Relaxed crystal structures

Pb2PtI6 (P21/c), relaxed in r2SCAN+rVV10:
{"group": "P2_1/c", "cell": {"a": 11.091, "b": 8.093, "c": 8.598, "beta": 67.93}, "sites": [["Pb", "4e", 0.3464, 0.8126, 0.0679], ["Pt", "2a", 0, 0, 0], ["I", "4e", 0.8849, 0.2866, 0.0534], ["I", "4e", 0.184, 0.1305, 0.0817], ["I", "4e", 0.4611, 0.0413, 0.2855]]}

HgPt2I6 (C2/m), relaxed in r2SCAN+rVV10:
{"group": "C2/m", "cell": {"a": 7.997, "b": 11.886, "c": 8.056, "beta": 121.95}, "sites": [["Hg", "2a", 0, 0, 0], ["Pt", "4g", 0, 0.337, 0], ["I", "8j", 0.216, 0.1852, 0.2568], ["I", "4i", 0.211, 0.5, 0.2383]]}

HgPt2I6 (I4/mcm), relaxed in r2SCAN+rVV10:
{"group": "I4/mcm", "cell": {"a": 7.935, "c": 23.225}, "sites": [["Hg", "4b", 0, 0.5, 0.25], ["Pt", "8g", 0, 0.5, 0.0827], ["I", "8h", 0.1567, 0.6567, 0], ["I", "16l", 0.17, 0.67, 0.1594]]}

HgPt2I6 (P-1), relaxed in r2SCAN+rVV10:
{"group": "P-1", "cell": {"a": 7.198, "b": 7.362, "c": 6.873, "alpha": 68.4, "beta": 111.15, "gamma": 95.47}, "sites": [["Hg", "1e", 0.5, 0.5, 0], ["Pt", "2i", 0.1591, 0.0123, 0.8213], ["I", "2i", 0.4018, 0.262, 0.6667], ["I", "2i", 0.2246, 0.7764, 0.6465], ["I", "2i", 0.0735, 0.2349, 0.0008]]}

PbPt2I6 (P-1), relaxed in r2SCAN+rVV10:
{"group": "P-1", "cell": {"a": 7.309, "b": 7.855, "c": 7.032, "alpha": 59.67, "beta": 108.21, "gamma": 102.41}, "sites": [["Pb", "1e", 0.5, 0.5, 0], ["Pt", "2i", 0.3236, 0.0103, 1.148], ["I", "2i", 0.4091, 0.216, 0.7501], ["I", "2i", 0.2145, 0.7702, 0.5231], ["I", "2i", 0.091, 0.2638, 0.0651]]}

PdPt2I6 (P-1), relaxed in r2SCAN+rVV10:
{"group": "P-1", "cell": {"a": 7.365, "b": 7.206, "c": 6.139, "alpha": 80, "beta": 110.46, "gamma": 82.75}, "sites": [["Pd", "1e", 0.5, 0.5, 0], ["Pt", "2i", 0.1783, 0.0455, 0.8378], ["I", "2i", 0.2802, 0.3536, 0.6602], ["I", "2i", 0.3919, 0.8314, 0.6807], ["I", "2i", -0.0455, 0.2438, 0.0024]]}

HgPt2I6 (P-1), relaxed in r2SCAN+rVV10:
{"group": "P-1", "cell": {"a": 4.318, "b": 11.729, "c": 6.653, "alpha": 78.36, "beta": 95.02, "gamma": 74.06}, "sites": [["Hg", "1a", 0, 0, 0], ["Pt", "2i", 0.0856, 0.3316, 0.9875], ["I", "2i", 0.4123, 0.1241, 0.2402], ["I", "2i", 0.0959, 0.7761, 0.2859], ["I", "2i", 0.2287, 0.4541, 0.2488]]}

HgPt2I6 (P-1), relaxed in r2SCAN+rVV10:
{"group": "P-1", "cell": {"a": 4.401, "b": 7.791, "c": 10.465, "alpha": 80.1, "beta": 78.42, "gamma": 64.8}, "sites": [["Hg", "1b", 0, 0, 0.5], ["Pt", "2i", -0.0059, 0.2517, -0.0005], ["I", "2i", -0.1674, 1.0018, 0.1661], ["I", "2i", -0.1661, 0.5019, 0.1652], ["I", "2i", 0.3946, 0.2844, 0.4874]]}

HgPt2I6 (P-1), relaxed in r2SCAN+rVV10:
{"group": "P-1", "cell": {"a": 4.407, "b": 11.928, "c": 8.712, "alpha": 49.54, "beta": 75.5, "gamma": 65.67}, "sites": [["Hg", "1a", 0, 0, 0], ["Pt", "2i", 0.0408, 0.334, 0.9964], ["I", "2i", 0.2945, 0.0301, 0.2501], ["I", "2i", 0.1313, 0.6734, 0.2603], ["I", "2i", 0.1785, 0.3603, 0.2436]]}

HgPt2I6 (P1), relaxed in r2SCAN:
{"group": "P1", "cell": {"a": 4.704, "b": 11.865, "c": 8.93, "alpha": 49.55, "beta": 77.51, "gamma": 69.18}, "sites": [["Hg", "1a", 0, 0.025, 0], ["Pt", "1a", -0.1595, 0.3704, 1.0183], ["Pt", "1a", 0.7473, 0.7125, 0.0088], ["I", "1a", 0.1007, 0.0739, 0.266], ["I", "1a", 0.5101, 1.0119, 0.7546], ["I", "1a", -0.1039, 0.7327, 0.254], ["I", "1a", 0.6837, 0.3483, 0.7782], ["I", "1a", -0.0327, 0.4122, 0.247], ["I", "1a", 0.6082, 0.671, 0.7838]]}
